Relaxed structures: Fm-3m Al(111) on P6/mmm ScB2(0001)

9 cells of Al(111) on 7 of ScB2(0001), with [1-10] along [5-4-10]; the film is strained by −1.4% and −1.4% in the plane and +1.3% along its normal. The learned potential PET-MAD placed the film on the substrate, for up to three pairs of terminations. DFT then relaxed up to 6 Å on each side of the interface, with the rest of the substrate held and the rest of the film rigid, and the same atoms of each slab alone.

The interface (Al54B56Sc28), relaxed in r2SCAN+rVV10:
138
Lattice="-1.5716 8.1665 0 -6.2866 -5.4444 0 0 0 40.32" pbc="T T F"
Sc -4.721 -2.719 7.276
Sc -6.293 0.003 7.276
Sc -3.149 0.003 7.276
Sc -0.006 0.003 7.276
Sc -4.721 2.726 7.276
Sc -1.578 2.726 7.276
Sc -3.149 5.448 7.276
B -6.29 -3.63 8.985
B -6.289 -1.816 8.986
B -3.146 -1.816 8.986
B -4.719 -0.908 8.985
B -1.576 -0.908 8.985
B -4.718 0.906 8.986
B -1.574 0.906 8.986
B -6.29 1.814 8.985
B -3.147 1.814 8.985
B -6.289 3.628 8.986
B -3.146 3.628 8.986
B -4.719 4.536 8.985
B -1.576 4.536 8.985
B -1.574 6.35 8.986
Sc -4.715 -2.72 10.772
Sc -6.287 0.002 10.772
Sc -3.144 0.002 10.772
Sc 0 0.002 10.772
Sc -4.715 2.724 10.772
Sc -1.572 2.724 10.772
Sc -3.144 5.446 10.772
B -6.287 -3.63 12.526
B -6.287 -1.815 12.526
B -3.143 -1.815 12.526
B -4.715 -0.907 12.526
B -1.572 -0.907 12.526
B -4.715 0.907 12.526
B -1.572 0.907 12.526
B -6.287 1.815 12.526
B -3.143 1.815 12.526
B -6.287 3.63 12.526
B -3.143 3.63 12.526
B -4.715 4.537 12.526
B -1.572 4.537 12.526
B -1.572 6.352 12.526
Sc -4.715 -2.722 14.291
Sc -6.287 0 14.291
Sc -3.143 0 14.291
Sc 0 0 14.291
Sc -4.715 2.722 14.291
Sc -1.572 2.722 14.291
Sc -3.143 5.444 14.291
B -6.288 -3.634 16.039
B -6.288 -1.814 16.047
B -3.143 -1.818 16.043
B -4.714 -0.911 16.045
B -1.574 -0.914 16.046
B -4.714 0.906 16.04
B -1.572 0.907 16.046
B -6.289 1.811 16.045
B -3.143 1.812 16.044
B -6.287 3.628 16.046
B -3.142 3.631 16.044
B -4.714 4.533 16.041
B -1.575 4.536 16.047
B -1.574 6.351 16.039
Sc -4.723 -2.72 17.804
Sc -6.287 -0.006 17.807
Sc -3.144 -0.008 17.808
Sc -7.854 2.719 17.805
Sc -4.717 2.714 17.805
Sc -1.573 2.717 17.804
Sc -3.143 5.441 17.828
B -6.289 -3.634 19.415
B -4.714 0.906 19.402
B -6.292 -1.84 19.532
B -3.149 -1.799 19.546
B -1.555 -0.906 19.523
B -1.554 0.912 19.549
B -3.156 1.783 19.541
B -6.309 3.643 19.523
B -3.161 3.607 19.547
B -4.74 4.532 19.533
B -1.565 4.512 19.524
B -1.556 6.34 19.538
B -4.728 -0.89 19.557
B -6.259 1.81 19.568
Al -3.162 5.388 21.048
Al -4.243 -1.904 21.528
Al -2.138 -0.064 21.538
Al -4.76 0.822 21.519
Al -5.302 3.541 21.525
Al -6.332 -3.724 21.553
Al -6.839 -1.02 21.569
Al -7.368 1.726 21.572
Al -2.665 2.644 21.559
Al -5.826 -2.245 23.837
Al -3.741 -0.435 23.813
Al -6.347 0.473 23.816
Al -1.633 1.381 23.841
Al -4.249 2.288 23.815
Al -6.865 3.2 23.835
Al -2.172 4.124 23.777
Al -4.763 5.015 23.764
Al -2.7 6.803 23.771
Al -4.808 -3.534 26.122
Al -2.713 -1.719 26.122
Al -5.332 -0.812 26.122
Al -0.617 0.096 26.122
Al -3.237 1.003 26.122
Al -5.856 1.911 26.122
Al -1.141 2.818 26.122
Al -3.761 3.725 26.122
Al -1.665 5.54 26.122
Al -6.38 -3.836 28.448
Al -4.284 -2.022 28.448
Al -6.904 -1.114 28.448
Al -2.189 -0.207 28.448
Al -4.808 0.701 28.448
Al -7.428 1.608 28.448
Al -2.713 2.515 28.448
Al -5.332 3.423 28.448
Al -3.237 5.238 28.448
Al -5.854 -2.327 30.768
Al -3.759 -0.512 30.768
Al -6.378 0.395 30.768
Al -1.663 1.303 30.768
Al -4.283 2.21 30.768
Al -6.902 3.118 30.768
Al -2.187 4.025 30.768
Al -4.807 4.932 30.768
Al -2.711 6.747 30.768
Al -4.812 -3.537 33.106
Al -2.717 -1.722 33.106
Al -5.336 -0.815 33.106
Al -0.621 0.093 33.106
Al -3.241 1 33.106
Al -5.86 1.907 33.106
Al -1.145 2.815 33.106
Al -3.764 3.722 33.106
Al -1.669 5.537 33.106

The strained slab of Fm-3m Al(111) alone (Al54), relaxed in r2SCAN+rVV10:
54
Lattice="-1.5716 8.1665 0 -6.2866 -5.4444 0 0 0 25.6" pbc="T T F"
Al -6.344 -3.784 6.957
Al -4.249 -1.969 6.957
Al -6.868 -1.062 6.957
Al -2.153 -0.154 6.957
Al -4.773 0.753 6.957
Al -7.392 1.66 6.957
Al -2.677 2.568 6.957
Al -5.297 3.475 6.957
Al -3.201 5.29 6.957
Al -5.832 -2.298 9.321
Al -3.736 -0.484 9.321
Al -6.356 0.424 9.321
Al -1.641 1.331 9.321
Al -4.26 2.238 9.321
Al -6.88 3.146 9.321
Al -2.165 4.053 9.321
Al -4.784 4.961 9.321
Al -2.688 6.776 9.321
Al -4.796 -3.535 11.637
Al -2.7 -1.72 11.637
Al -5.32 -0.813 11.637
Al -0.605 0.095 11.637
Al -3.224 1.002 11.637
Al -5.843 1.909 11.637
Al -1.129 2.817 11.637
Al -3.748 3.724 11.637
Al -1.652 5.539 11.637
Al -6.367 -3.837 13.963
Al -4.272 -2.023 13.963
Al -6.891 -1.115 13.963
Al -2.176 -0.208 13.963
Al -4.796 0.7 13.963
Al -7.415 1.607 13.963
Al -2.7 2.514 13.963
Al -5.32 3.422 13.963
Al -3.224 5.236 13.963
Al -5.842 -2.328 16.283
Al -3.746 -0.513 16.283
Al -6.366 0.394 16.283
Al -1.651 1.302 16.283
Al -4.27 2.209 16.283
Al -6.889 3.116 16.283
Al -2.175 4.024 16.283
Al -4.794 4.931 16.283
Al -2.698 6.746 16.283
Al -4.8 -3.538 18.622
Al -2.704 -1.724 18.622
Al -5.323 -0.816 18.622
Al -0.609 0.091 18.622
Al -3.228 0.999 18.622
Al -5.847 1.906 18.622
Al -1.133 2.813 18.622
Al -3.752 3.721 18.622
Al -1.656 5.536 18.622

The interface (Al54B56Sc28), relaxed in r2SCAN+rVV10:
138
Lattice="-1.5716 8.1665 0 -6.2866 -5.4444 0 0 0 40.32" pbc="T T F"
B -6.287 -3.634 6.997
B -6.29 -1.82 6.998
B -3.146 -1.82 6.998
B -4.716 -0.911 6.997
B -1.572 -0.911 6.997
B -4.718 0.902 6.998
B -1.575 0.902 6.998
B -6.287 1.811 6.997
B -3.144 1.811 6.997
B -6.29 3.624 6.998
B -3.146 3.624 6.998
B -4.716 4.533 6.997
B -1.572 4.533 6.997
B -1.575 6.346 6.998
Sc -4.716 -2.726 8.62
Sc -6.288 -0.004 8.62
Sc -3.145 -0.004 8.62
Sc -4.716 2.719 8.62
Sc -1.573 2.719 8.62
Sc -3.145 5.441 8.62
Sc -1.573 8.163 8.62
B -6.286 -3.632 10.427
B -6.285 -1.818 10.427
B -3.142 -1.818 10.427
B -4.715 -0.91 10.427
B -1.571 -0.91 10.427
B -4.714 0.904 10.427
B -1.57 0.904 10.427
B -6.286 1.812 10.427
B -3.143 1.812 10.427
B -6.285 3.626 10.427
B -3.142 3.626 10.427
B -4.715 4.534 10.427
B -1.571 4.534 10.427
B -1.57 6.348 10.427
Sc -4.715 -2.722 12.18
Sc -6.287 0 12.18
Sc -3.143 0 12.18
Sc 0 0 12.18
Sc -4.715 2.722 12.18
Sc -1.572 2.722 12.18
Sc -3.143 5.444 12.18
B -6.287 -3.63 13.944
B -6.287 -1.815 13.944
B -3.143 -1.815 13.944
B -4.715 -0.907 13.944
B -1.572 -0.907 13.944
B -4.715 0.907 13.944
B -1.572 0.907 13.944
B -6.287 1.815 13.944
B -3.143 1.815 13.944
B -6.287 3.63 13.944
B -3.143 3.63 13.944
B -4.715 4.537 13.944
B -1.572 4.537 13.944
B -1.572 6.352 13.944
Sc -4.713 -2.718 15.703
Sc -6.284 0 15.702
Sc -3.143 0.001 15.711
Sc -0.002 0.002 15.703
Sc -4.714 2.72 15.701
Sc -1.573 2.719 15.703
Sc -3.143 5.448 15.701
B -6.292 -3.621 17.473
B -6.28 -1.819 17.471
B -3.134 -1.81 17.49
B -4.708 -0.91 17.486
B -1.57 -0.897 17.491
B -4.712 0.899 17.487
B -1.577 0.91 17.492
B -6.288 1.809 17.471
B -3.152 1.809 17.492
B -6.285 3.633 17.464
B -3.151 3.628 17.469
B -4.708 4.54 17.469
B -1.574 4.539 17.464
B -1.57 6.363 17.471
Sc -6.248 -5.401 19.175
Sc -4.696 -2.756 19.173
Sc -6.313 -0.026 19.16
Sc -4.76 2.727 19.167
Sc -1.593 2.768 19.166
Sc -3.1 5.436 19.166
Sc -3.146 -0.014 19.256
Al -6.253 3.697 21.637
Al -1.545 4.597 21.628
Al -5.286 -1.551 21.689
Al -5.676 1.111 21.687
Al -0.921 1.748 21.714
Al -3.46 2.784 21.702
Al -4.355 5.56 21.697
Al -2.202 7.173 21.731
Al -3.127 0.108 22.076
Al -6.255 -4.783 24.043
Al -4.183 -2.974 24.048
Al -6.782 -2.055 24.021
Al -7.318 0.666 24.021
Al -5.209 2.494 24.048
Al -3.119 4.297 24.024
Al -2.073 -1.178 24.131
Al -4.73 -0.237 24.136
Al -2.574 1.608 24.139
Al -5.759 -3.311 26.384
Al -3.664 -1.497 26.384
Al -6.283 -0.589 26.384
Al -1.568 0.318 26.384
Al -4.188 1.226 26.384
Al -6.807 2.133 26.384
Al -2.092 3.04 26.384
Al -4.712 3.948 26.384
Al -2.616 5.763 26.384
Al -5.236 -1.799 28.711
Al -3.14 0.016 28.711
Al -5.759 0.923 28.711
Al -1.044 1.83 28.711
Al -3.664 2.738 28.711
Al -6.283 3.645 28.711
Al -1.568 4.553 28.711
Al -4.188 5.46 28.711
Al -2.092 7.275 28.711
Al -6.282 -4.827 31.031
Al -4.186 -3.012 31.031
Al -6.805 -2.104 31.031
Al -2.091 -1.197 31.031
Al -4.71 -0.289 31.031
Al -7.329 0.618 31.031
Al -2.614 1.525 31.031
Al -5.234 2.433 31.031
Al -3.138 4.247 31.031
Al -5.763 -3.315 33.369
Al -3.668 -1.5 33.369
Al -6.287 -0.592 33.369
Al -1.572 0.315 33.369
Al -4.192 1.222 33.369
Al -6.811 2.13 33.369
Al -2.096 3.037 33.369
Al -4.716 3.945 33.369
Al -2.62 5.759 33.369
